Relaxed structures: P-3m1 TiSe2(0001) on Pbcn V2C(111)

12 cells of TiSe2(0001) on 3 of V2C(111), with [11-20] along [1-10]; the film is strained by +4.6% and −1.9% in the plane and −0.4% along its normal. The learned potential PET-MAD placed the film on the substrate, for up to three pairs of terminations. DFT then relaxed up to 6 Å on each side of the interface, with the rest of the substrate held and the rest of the film rigid, and the same atoms of each slab alone.

The interface (48 C, 48 Se, 24 Ti and 96 V atoms), relaxed in r2SCAN+rVV10:
216
Lattice="-3.0152 6.6414 0 -17.1659 -6.6414 0 0 0 34.56" pbc="T T F"
C -15.225 -5.557 6.796
V -15.337 -3.561 6.822
C -11.514 1.085 6.796
C -4.786 1.085 6.796
V -11.625 3.08 6.822
V -4.898 3.08 6.822
C -16.603 -2.017 6.905
C -9.876 -2.017 6.905
C -6.164 4.624 6.905
V -16.259 1.144 6.995
V -9.532 1.144 6.995
V -2.805 1.144 6.995
V -17.134 -5.651 7.367
V -18.104 -0.806 7.429
V -11.377 -0.806 7.429
V -4.65 -0.806 7.429
V -13.422 0.991 7.367
V -6.695 0.991 7.367
C -11.856 -4.264 7.541
C -13.343 -1.01 7.525
C -6.616 -1.01 7.525
C -8.144 2.377 7.541
C -1.417 2.377 7.541
C -2.904 5.631 7.525
V -15.297 -0.987 7.906
V -8.57 -0.987 7.906
V -4.858 5.654 7.906
V -13.251 -2.934 8.11
V -9.539 3.707 8.11
V -2.812 3.707 8.11
V -17.242 -3.128 8.487
V -10.515 -3.128 8.487
V -6.803 3.513 8.487
V -15.089 -4.954 8.884
V -11.378 1.688 8.884
V -4.651 1.688 8.884
V -15.307 1.431 9.352
V -8.58 1.431 9.352
V -1.853 1.431 9.352
V -19.921 -0.46 9.559
V -13.194 -0.46 9.559
V -6.467 -0.46 9.559
C -13.692 -3.847 9.83
C -15.177 -0.527 9.836
C -8.45 -0.527 9.836
C -1.723 -0.527 9.836
C -9.98 2.794 9.83
C -3.253 2.794 9.83
V -17.169 -0.697 9.96
V -10.442 -0.697 9.96
V -3.715 -0.697 9.96
V -15.085 -2.469 10.305
V -8.358 -2.469 10.305
V -4.646 4.173 10.305
C -15.536 -5.97 10.532
C -17.053 -2.636 10.49
C -10.326 -2.636 10.49
C -11.824 0.672 10.532
C -5.097 0.672 10.532
C -6.614 4.005 10.49
V -12.296 -2.714 10.749
V -8.584 3.928 10.749
V -1.857 3.928 10.749
V -16.96 -4.609 10.967
V -13.248 2.033 10.967
V -6.521 2.033 10.967
V -14.127 -4.885 11.469
V -10.415 1.756 11.469
V -3.688 1.756 11.469
V -15.11 0.033 11.742
V -8.383 0.033 11.742
V -1.656 0.033 11.742
V -12.253 -0.271 12.243
V -18.993 -0.246 12.249
V -5.533 -0.242 12.234
V -10.172 -2.184 12.448
V -16.91 -2.164 12.452
V -6.462 4.491 12.454
C -17.399 -5.532 12.694
C -12.163 -2.255 12.688
C -18.903 -2.218 12.703
C -13.681 1.078 12.678
C -6.957 1.101 12.673
C -8.466 4.427 12.668
V -7.44 -2.405 12.832
V -14.151 -2.411 12.88
V -3.73 4.263 12.865
V -12.041 -4.184 13.247
V -8.33 2.502 13.182
V -1.598 2.504 13.263
C -14.036 -4.323 13.444
C -15.539 -1.014 13.387
C -8.807 -1.012 13.377
C -10.322 2.305 13.372
C -3.599 2.352 13.426
C -5.109 5.646 13.425
V -12.305 2.219 13.649
V -5.597 2.281 13.637
V -16.03 -4.378 13.693
V -16.94 0.35 13.875
V -10.215 0.326 13.859
V -3.503 0.375 13.854
V -14.094 0.009 14.325
V -7.398 0.056 14.298
V -0.665 0.067 14.353
V -12.026 -1.683 14.61
V -18.837 -1.588 14.635
V -5.366 -1.583 14.564
V -15.999 -1.952 15.091
V -9.181 -1.989 15.068
V -5.569 4.735 15.18
V -10.13 2.779 15.288
V -13.846 -3.833 15.422
V -3.465 2.84 15.384
C -10.593 -0.654 15.601
C -17.427 -0.558 15.579
C -3.987 -0.499 15.563
C -12.113 2.656 15.583
C -5.482 2.745 15.582
C -15.881 -3.918 15.669
V -7.512 2.609 15.678
V -11.069 -4.159 15.828
V -17.903 -4.029 15.832
V -12.07 0.662 15.98
V -15.854 -5.86 16.152
C -7.421 0.707 16.246
V -5.438 0.837 16.16
C -12.44 -2.748 16.291
C -13.999 0.56 16.294
C -0.642 0.682 16.321
C -8.873 3.955 16.28
C -2.155 4.006 16.333
V -15.945 0.508 16.384
V -2.567 0.63 16.394
V -9.322 0.639 16.472
V -7.212 -1.276 16.591
V -3.532 5.332 16.849
V -13.774 -1.36 16.855
V -10.881 -1.882 17.15
V -4.526 -1.571 17.092
V -17.851 -1.576 17.196
V -15.707 -3.037 17.435
V -11.621 3.091 17.451
V -5.722 3.249 17.459
Se -15.742 -0.737 18.533
Se -13.981 -4.189 18.61
Se -8.626 -1.344 18.593
Se -13.675 2.414 18.646
Se -19.166 -0.107 18.679
Se -9.924 1.749 18.695
Se -17.741 -3.571 18.756
Se -12.221 -0.8 18.792
Se -5.927 0.961 18.777
Se -2.576 0.365 18.872
Se -3.911 3.798 18.953
Se -7.544 4.107 19.233
Ti -14.04 -2.074 20.104
Ti -9.981 3.879 20.121
Ti -10.333 -2.286 20.235
Ti -15.911 -4.669 20.255
Ti -17.519 -1.501 20.314
Ti -11.955 1.241 20.285
Ti -15.46 1.611 20.371
Ti -8.125 0.38 20.493
Ti -2.292 2.415 20.493
Ti -3.814 5.879 20.472
Ti -4.286 -0.259 20.55
Ti -5.71 2.988 20.589
Se -13.803 0.179 21.604
Se -12.282 -3.023 21.745
Se -10.236 -0.194 21.7
Se -17.283 0.636 21.749
Se -15.789 -2.637 21.771
Se -6.46 -0.912 21.776
Se -7.957 2.392 21.795
Se -11.703 3.168 21.78
Se -0.577 1.232 21.91
Se -2.162 4.534 21.902
Se -5.687 5.066 22.002
Se -4.172 1.7 22.059
Se -14.075 -3.87 24.866
Se -17.689 -3.316 24.866
Se -8.353 -1.656 24.866
Se -11.967 -1.102 24.866
Se -15.582 -0.549 24.866
Se -19.197 0.005 24.866
Se -2.631 0.558 24.866
Se -6.245 1.111 24.866
Se -9.86 1.665 24.866
Se -13.475 2.218 24.866
Se -4.138 3.879 24.866
Se -7.753 4.432 24.866
Ti -15.994 -4.579 26.369
Ti -10.272 -2.365 26.369
Ti -13.887 -1.812 26.369
Ti -17.502 -1.259 26.369
Ti -4.55 -0.152 26.369
Ti -8.165 0.402 26.369
Ti -11.78 0.955 26.369
Ti -15.394 1.509 26.369
Ti -2.443 2.616 26.369
Ti -6.058 3.169 26.369
Ti -9.672 3.723 26.369
Ti -3.95 5.936 26.369
Se -12.206 -3.097 27.869
Se -15.821 -2.544 27.869
Se -6.484 -0.884 27.869
Se -10.099 -0.33 27.869
Se -13.713 0.223 27.869
Se -17.328 0.777 27.869
Se -0.762 1.33 27.869
Se -4.377 1.884 27.869
Se -7.991 2.437 27.869
Se -11.606 2.991 27.869
Se -2.269 4.651 27.869
Se -5.884 5.204 27.869

The strained slab of P-3m1 TiSe2(0001) alone (48 Se and 24 Ti atoms), relaxed in r2SCAN+rVV10:
72
Lattice="-3.0152 6.6414 0 -17.1659 -6.6414 0 0 0 22.4" pbc="T T F"
Se -13.996 -3.979 6.612
Se -17.61 -3.425 6.611
Se -8.274 -1.766 6.612
Se -11.889 -1.212 6.613
Se -15.503 -0.659 6.612
Se -19.118 -0.105 6.612
Se -2.551 0.448 6.611
Se -6.167 1.002 6.612
Se -9.782 1.554 6.612
Se -13.396 2.108 6.612
Se -4.059 3.768 6.611
Se -7.674 4.322 6.611
Ti -15.917 -4.689 8.116
Ti -10.195 -2.477 8.116
Ti -13.81 -1.922 8.118
Ti -17.426 -1.368 8.117
Ti -4.472 -0.264 8.115
Ti -8.088 0.291 8.117
Ti -11.702 0.844 8.117
Ti -15.318 1.399 8.116
Ti -2.366 2.505 8.116
Ti -5.979 3.057 8.115
Ti -9.595 3.612 8.116
Ti -3.873 5.826 8.116
Se -12.128 -3.212 9.618
Se -15.743 -2.659 9.618
Se -6.405 -0.998 9.617
Se -10.021 -0.445 9.617
Se -13.636 0.109 9.618
Se -17.251 0.662 9.617
Se -0.684 1.216 9.617
Se -4.298 1.769 9.616
Se -7.913 2.322 9.617
Se -11.528 2.876 9.616
Se -2.192 4.536 9.617
Se -5.806 5.089 9.615
Se -14.059 -3.924 12.673
Se -17.674 -3.37 12.673
Se -8.337 -1.71 12.673
Se -11.952 -1.156 12.673
Se -15.567 -0.603 12.673
Se -19.182 -0.05 12.673
Se -2.615 0.504 12.673
Se -6.23 1.057 12.673
Se -9.845 1.611 12.673
Se -13.46 2.164 12.673
Se -4.123 3.825 12.673
Se -7.738 4.378 12.673
Ti -15.979 -4.633 14.176
Ti -10.257 -2.42 14.176
Ti -13.872 -1.866 14.176
Ti -17.486 -1.313 14.176
Ti -4.535 -0.206 14.176
Ti -8.15 0.348 14.176
Ti -11.764 0.901 14.176
Ti -15.379 1.455 14.176
Ti -2.428 2.562 14.176
Ti -6.042 3.115 14.176
Ti -9.657 3.668 14.176
Ti -3.935 5.882 14.176
Se -12.191 -3.151 15.676
Se -15.805 -2.598 15.676
Se -6.469 -0.938 15.676
Se -10.083 -0.384 15.676
Se -13.698 0.169 15.676
Se -17.313 0.723 15.676
Se -0.747 1.276 15.676
Se -4.362 1.83 15.676
Se -7.976 2.383 15.676
Se -11.591 2.937 15.676
Se -2.254 4.597 15.676
Se -5.869 5.15 15.676

The interface (48 C, 48 Se, 24 Ti and 96 V atoms), relaxed in r2SCAN+rVV10:
216
Lattice="-3.0152 6.6414 0 -17.1659 -6.6414 0 0 0 34.56" pbc="T T F"
V -14.988 -4.975 6.565
V -11.276 1.666 6.565
V -4.549 1.666 6.565
V -15.294 1.341 7.113
V -8.567 1.341 7.113
V -1.84 1.341 7.113
C -13.633 -3.799 7.201
C -15.17 -0.637 7.218
C -8.443 -0.637 7.218
C -1.716 -0.637 7.218
C -9.921 2.842 7.201
C -3.194 2.842 7.201
V -13.227 -0.53 7.329
V -6.5 -0.53 7.329
V -2.788 6.111 7.329
V -17.112 -0.699 7.681
V -10.385 -0.699 7.681
V -3.658 -0.699 7.681
C -17.078 -2.679 7.927
C -10.351 -2.679 7.927
V -15.096 -2.521 7.857
V -8.369 -2.521 7.857
C -6.639 3.962 7.927
V -4.658 4.121 7.857
C -15.524 -5.968 8.082
C -11.812 0.673 8.082
C -5.085 0.673 8.082
V -12.308 -2.708 8.278
V -8.596 3.933 8.278
V -1.869 3.933 8.278
V -16.972 -4.604 8.499
V -13.26 2.038 8.499
V -6.533 2.038 8.499
V -14.132 -4.841 9.018
V -10.42 1.8 9.018
V -3.693 1.8 9.018
V -15.089 0.009 9.28
V -8.362 0.009 9.28
V -1.635 0.009 9.28
V -19.006 -0.248 9.767
V -12.279 -0.248 9.767
V -5.552 -0.248 9.767
V -16.919 -2.131 9.963
V -10.192 -2.131 9.963
V -6.48 4.51 9.963
C -17.4 -5.533 10.232
C -18.893 -2.218 10.224
C -12.166 -2.218 10.224
C -13.688 1.108 10.232
C -6.961 1.108 10.232
C -8.454 4.423 10.224
V -14.151 -2.39 10.372
V -7.424 -2.39 10.372
V -3.712 4.252 10.372
V -12.047 -4.148 10.757
V -8.335 2.493 10.757
V -1.608 2.493 10.757
C -14.023 -4.32 10.947
C -15.534 -1.012 10.935
C -8.807 -1.012 10.935
C -10.311 2.321 10.947
C -3.584 2.321 10.947
C -5.095 5.63 10.935
V -16.003 -4.397 11.162
V -12.292 2.244 11.162
V -5.565 2.244 11.162
V -16.947 0.34 11.402
V -10.22 0.34 11.402
V -3.493 0.34 11.402
V -14.116 0.066 11.873
V -7.389 0.066 11.873
V -0.662 0.066 11.873
V -18.808 -1.654 12.167
V -12.078 -1.667 12.169
V -5.367 -1.653 12.166
V -15.978 -1.946 12.652
V -9.243 -1.949 12.655
V -5.542 4.705 12.653
V -13.892 -3.861 12.886
V -10.167 2.782 12.887
V -3.453 2.798 12.884
C -15.883 -3.923 13.105
C -17.402 -0.592 13.107
C -10.661 -0.6 13.104
C -3.951 -0.58 13.098
C -12.167 2.704 13.089
C -5.452 2.728 13.097
V -17.875 -4.077 13.264
V -11.144 -4.102 13.276
V -7.441 2.55 13.281
V -15.754 -5.841 13.682
V -12.035 0.777 13.656
V -5.313 0.818 13.668
C -12.514 -2.706 13.815
C -14.026 0.622 13.84
C -0.582 0.657 13.831
C -8.801 3.953 13.825
C -2.08 3.965 13.812
C -7.285 0.639 13.869
V -2.578 0.585 14.034
V -16.022 0.535 14.058
V -9.274 0.528 14.077
V -13.916 -1.344 14.296
V -7.196 -1.338 14.307
V -3.494 5.33 14.275
V -11.08 -1.655 14.743
V -4.368 -1.609 14.733
V -17.812 -1.631 14.757
V -15.81 -3.295 15.023
V -9.065 -3.336 14.992
V -5.377 3.362 15.009
V -12.948 -3.689 15.513
V -9.191 2.957 15.527
V -2.515 3.02 15.524
V -17.65 -5.455 15.795
V -13.932 1.1 15.813
V -7.172 1.15 15.877
C -14.386 -2.286 15.981
C -7.637 -2.334 15.991
C -3.967 4.391 15.962
C -15.9 1.029 16.062
C -9.15 1.03 16.073
C -2.459 1.119 16.073
V -11.103 0.807 16.233
V -4.421 0.95 16.192
V -14.842 -5.731 16.269
V -9.044 -0.933 16.427
V -2.349 -0.814 16.421
V -15.827 -0.908 16.485
C -12.543 2.208 16.616
C -16.294 -4.324 16.696
C -10.988 -1.112 16.708
C -17.767 -1.004 16.724
C -4.346 -0.916 16.667
C -5.832 2.346 16.709
V -2.542 5.546 16.727
V -12.96 -1.19 16.82
V -6.244 -1.188 16.897
V -7.086 3.814 17.135
V -17.661 -2.957 17.243
V -10.873 -3.031 17.179
V -11.117 3.146 17.497
V -14.859 -3.31 17.569
V -4.516 3.473 17.592
Se -7.319 0.194 18.665
Se -8.912 3.502 18.66
Se -10.865 0.81 18.914
Se -14.244 0.899 18.861
Se -5.758 5.269 18.851
Se -14.676 -5.387 19.017
Se -12.799 -2.403 18.951
Se -16.149 -1.912 19.043
Se -2.531 4.779 19.044
Se -0.977 1.643 19.07
Se -9.439 -2.489 19.159
Se -4.472 1.64 19.3
Ti -5.187 -1.012 19.967
Ti -11.127 -3.773 20.546
Ti -9.271 -0.334 20.498
Ti -12.676 -0.171 20.539
Ti -10.717 2.836 20.479
Ti -16.447 -6.183 20.64
Ti -14.568 -3.303 20.599
Ti -17.879 -2.923 20.618
Ti -15.97 0.125 20.602
Ti -4.417 3.893 20.644
Ti -2.606 0.959 20.857
Ti -6.527 1.227 20.911
Se -7.223 -1.546 21.622
Se -6.602 3.653 21.593
Se -10.943 -1.495 21.918
Se -8.937 1.584 21.907
Se -12.405 1.858 22.047
Se -12.891 -4.489 22.116
Se -16.336 -4.177 22.143
Se -14.363 -1.185 22.083
Se -17.852 -0.818 22.069
Se -4.148 6.082 22.084
Se -4.631 0.198 22.165
Se -2.619 2.993 22.197
Se -14.66 -5.272 25.12
Se -8.938 -3.058 25.12
Se -12.553 -2.505 25.12
Se -16.168 -1.951 25.12
Se -3.216 -0.844 25.12
Se -6.831 -0.291 25.12
Se -10.446 0.263 25.12
Se -14.061 0.816 25.12
Se -1.109 1.923 25.12
Se -4.724 2.476 25.12
Se -8.339 3.03 25.12
Se -2.617 5.244 25.12
Ti -16.58 -5.981 26.623
Ti -10.858 -3.768 26.623
Ti -14.472 -3.214 26.623
Ti -18.087 -2.661 26.623
Ti -5.136 -1.554 26.623
Ti -8.75 -1 26.623
Ti -12.365 -0.447 26.623
Ti -15.98 0.107 26.623
Ti -3.028 1.213 26.623
Ti -6.643 1.767 26.623
Ti -10.258 2.32 26.623
Ti -4.536 4.534 26.623
Se -12.791 -4.5 28.123
Se -16.406 -3.946 28.123
Se -7.069 -2.286 28.123
Se -10.684 -1.732 28.123
Se -14.299 -1.179 28.123
Se -17.914 -0.625 28.123
Se -1.347 -0.072 28.123
Se -4.962 0.482 28.123
Se -8.577 1.035 28.123
Se -12.192 1.589 28.123
Se -2.855 3.249 28.123
Se -6.47 3.802 28.123

The interface (48 C, 48 Se, 24 Ti and 96 V atoms), relaxed in r2SCAN+rVV10:
216
Lattice="-3.0152 6.6414 0 -17.1659 -6.6414 0 0 0 34.56" pbc="T T F"
V -17.122 -3.665 6.514
V -10.395 -3.665 6.514
V -6.683 2.977 6.514
V -15.108 -4.912 6.696
V -11.396 1.729 6.696
V -4.669 1.729 6.696
V -15.298 1.429 7.25
V -8.571 1.429 7.25
V -1.844 1.429 7.25
C -13.667 -3.783 7.364
C -15.177 -0.551 7.365
C -8.45 -0.551 7.365
C -1.723 -0.551 7.365
V -19.964 -0.385 7.431
V -13.237 -0.385 7.431
V -6.51 -0.385 7.431
C -9.955 2.859 7.364
C -3.228 2.859 7.364
V -15.071 -2.457 7.949
V -8.344 -2.457 7.949
V -17.095 -0.621 7.89
V -10.368 -0.621 7.89
V -3.641 -0.621 7.89
V -4.632 4.184 7.949
C -17.066 -2.604 8.153
C -10.339 -2.604 8.153
C -6.627 4.038 8.153
C -15.51 -5.941 8.278
C -11.798 0.701 8.278
C -5.071 0.701 8.278
V -12.333 -2.668 8.41
V -8.621 3.973 8.41
V -1.895 3.973 8.41
V -16.931 -4.587 8.74
V -13.219 2.055 8.74
V -6.492 2.055 8.74
V -14.15 -4.789 9.179
V -10.438 1.852 9.179
V -3.711 1.852 9.179
V -15.068 0.013 9.457
V -8.341 0.013 9.457
V -1.614 0.013 9.457
V -19.01 -0.243 9.952
V -12.283 -0.243 9.952
V -5.556 -0.243 9.952
V -16.92 -2.13 10.119
V -10.193 -2.13 10.119
V -6.481 4.512 10.119
C -17.4 -5.534 10.44
C -18.894 -2.213 10.384
C -12.167 -2.213 10.384
C -13.689 1.107 10.44
C -6.962 1.107 10.44
C -8.455 4.428 10.384
V -14.15 -2.383 10.559
V -7.423 -2.384 10.559
V -3.711 4.258 10.559
V -12.051 -4.138 10.931
V -8.34 2.504 10.931
V -1.613 2.504 10.931
C -14.023 -4.317 11.123
C -15.535 -1.009 11.109
C -8.808 -1.009 11.109
C -10.311 2.324 11.123
C -3.584 2.324 11.123
C -5.096 5.632 11.109
V -15.997 -4.401 11.363
V -12.286 2.241 11.363
V -5.558 2.241 11.363
V -16.948 0.341 11.572
V -10.221 0.341 11.572
V -3.494 0.341 11.572
V -14.12 0.047 12.08
V -7.392 0.054 12.062
V -0.664 0.055 12.074
V -18.8 -1.655 12.339
V -12.095 -1.678 12.336
V -5.356 -1.655 12.328
V -15.963 -1.955 12.828
V -9.241 -1.965 12.799
V -5.541 4.699 12.823
V -13.886 -3.867 13.073
V -10.17 2.785 13.064
V -3.45 2.798 13.064
C -15.87 -3.923 13.333
C -17.388 -0.599 13.284
C -10.665 -0.624 13.256
C -3.948 -0.582 13.269
C -12.165 2.705 13.301
C -5.445 2.736 13.313
V -7.438 2.56 13.448
V -17.858 -4.087 13.466
V -11.14 -4.112 13.472
V -12.028 0.769 13.824
V -5.304 0.814 13.847
V -15.744 -5.855 13.868
C -12.522 -2.72 14.008
C -14.023 0.624 14.042
C -7.307 0.655 13.994
C -0.583 0.654 14.027
C -8.804 3.959 14.002
C -2.074 3.954 13.987
V -9.301 0.54 14.2
V -2.587 0.575 14.22
V -16.022 0.522 14.264
V -7.216 -1.311 14.404
V -3.5 5.328 14.408
V -13.911 -1.339 14.473
V -17.801 -1.656 14.937
V -11.074 -1.684 14.89
V -4.362 -1.615 14.911
V -8.991 -3.313 15.223
V -15.738 -3.302 15.297
V -5.351 3.346 15.276
V -12.95 -3.649 15.737
V -9.283 3.031 15.713
V -2.558 3.029 15.686
V -7.238 1.107 15.94
V -13.935 1.057 15.994
V -0.522 1.122 15.989
C -14.326 -2.277 16.242
C -7.65 -2.245 16.194
C -9.206 1.069 16.209
C -2.491 1.091 16.23
C -3.954 4.389 16.177
V -11.152 0.784 16.28
C -15.897 1.036 16.265
V -4.442 0.99 16.441
V -17.846 0.88 16.474
V -2.363 -0.883 16.615
V -9.025 -0.875 16.715
C -12.5 2.173 16.659
C -16.289 -4.388 16.76
C -10.988 -1.115 16.811
V -15.737 -0.951 16.82
C -4.341 -0.908 16.847
C -5.979 2.325 16.769
C -17.716 -1.054 16.872
V -6.261 -1.061 16.879
V -2.511 5.48 16.895
V -12.886 -1.264 17.125
V -10.694 -3.063 17.251
V -17.62 -3.044 17.348
V -7.204 3.734 17.276
Se -13.933 0.335 18.838
Se -12.456 -2.934 19.014
Se -8.78 -3.337 19.113
Se -15.896 -2.397 19.05
Se -17.524 0.964 19.069
Se -0.857 1.348 19.051
Se -4.402 1.823 19.149
Se -5.791 5.132 19.103
Se -6.679 -0.719 19.242
Se -10.154 -0.088 19.207
Se -8.141 2.512 19.196
Se -2.369 4.615 19.16
Ti -12.242 -0.825 20.529
Ti -13.694 2.506 20.542
Ti -17.778 -3.24 20.61
Ti -15.846 -0.33 20.579
Ti -14.293 -3.713 20.668
Ti -19.322 0.14 20.656
Ti -2.696 0.645 20.681
Ti -10.135 1.955 20.692
Ti -7.874 4.576 20.654
Ti -8.621 -1.388 20.842
Ti -6.291 1.237 20.795
Ti -4.202 3.842 20.751
Se -14.119 -1.606 22.045
Se -15.596 1.675 22.048
Se -16.163 -4.464 22.148
Se -10.611 -2.172 22.105
Se -17.666 -1.158 22.1
Se -12.094 1.178 22.052
Se -4.061 5.985 22.137
Se -4.661 -0.058 22.187
Se -8.399 0.667 22.206
Se -2.508 2.658 22.177
Se -6.221 3.326 22.163
Se -9.867 3.952 22.176
Se -12.406 -2.927 25.154
Se -16.02 -2.374 25.154
Se -6.684 -0.713 25.154
Se -10.299 -0.16 25.154
Se -13.913 0.393 25.154
Se -17.528 0.947 25.154
Se -0.962 1.5 25.154
Se -4.576 2.054 25.154
Se -8.191 2.607 25.154
Se -11.806 3.161 25.154
Se -2.469 4.821 25.154
Se -6.084 5.374 25.154
Ti -14.325 -3.637 26.657
Ti -17.94 -3.083 26.657
Ti -8.603 -1.423 26.657
Ti -12.218 -0.87 26.657
Ti -15.833 -0.316 26.657
Ti -19.447 0.237 26.657
Ti -2.881 0.791 26.657
Ti -6.496 1.344 26.657
Ti -10.111 1.898 26.657
Ti -13.725 2.451 26.657
Ti -4.389 4.111 26.657
Ti -8.003 4.665 26.657
Se -16.259 -4.369 28.157
Se -10.537 -2.155 28.157
Se -14.152 -1.601 28.157
Se -17.766 -1.048 28.157
Se -4.815 0.059 28.157
Se -8.43 0.612 28.157
Se -12.044 1.166 28.157
Se -15.659 1.719 28.157
Se -2.708 2.826 28.157
Se -6.322 3.38 28.157
Se -9.937 3.933 28.157
Se -4.215 6.147 28.157
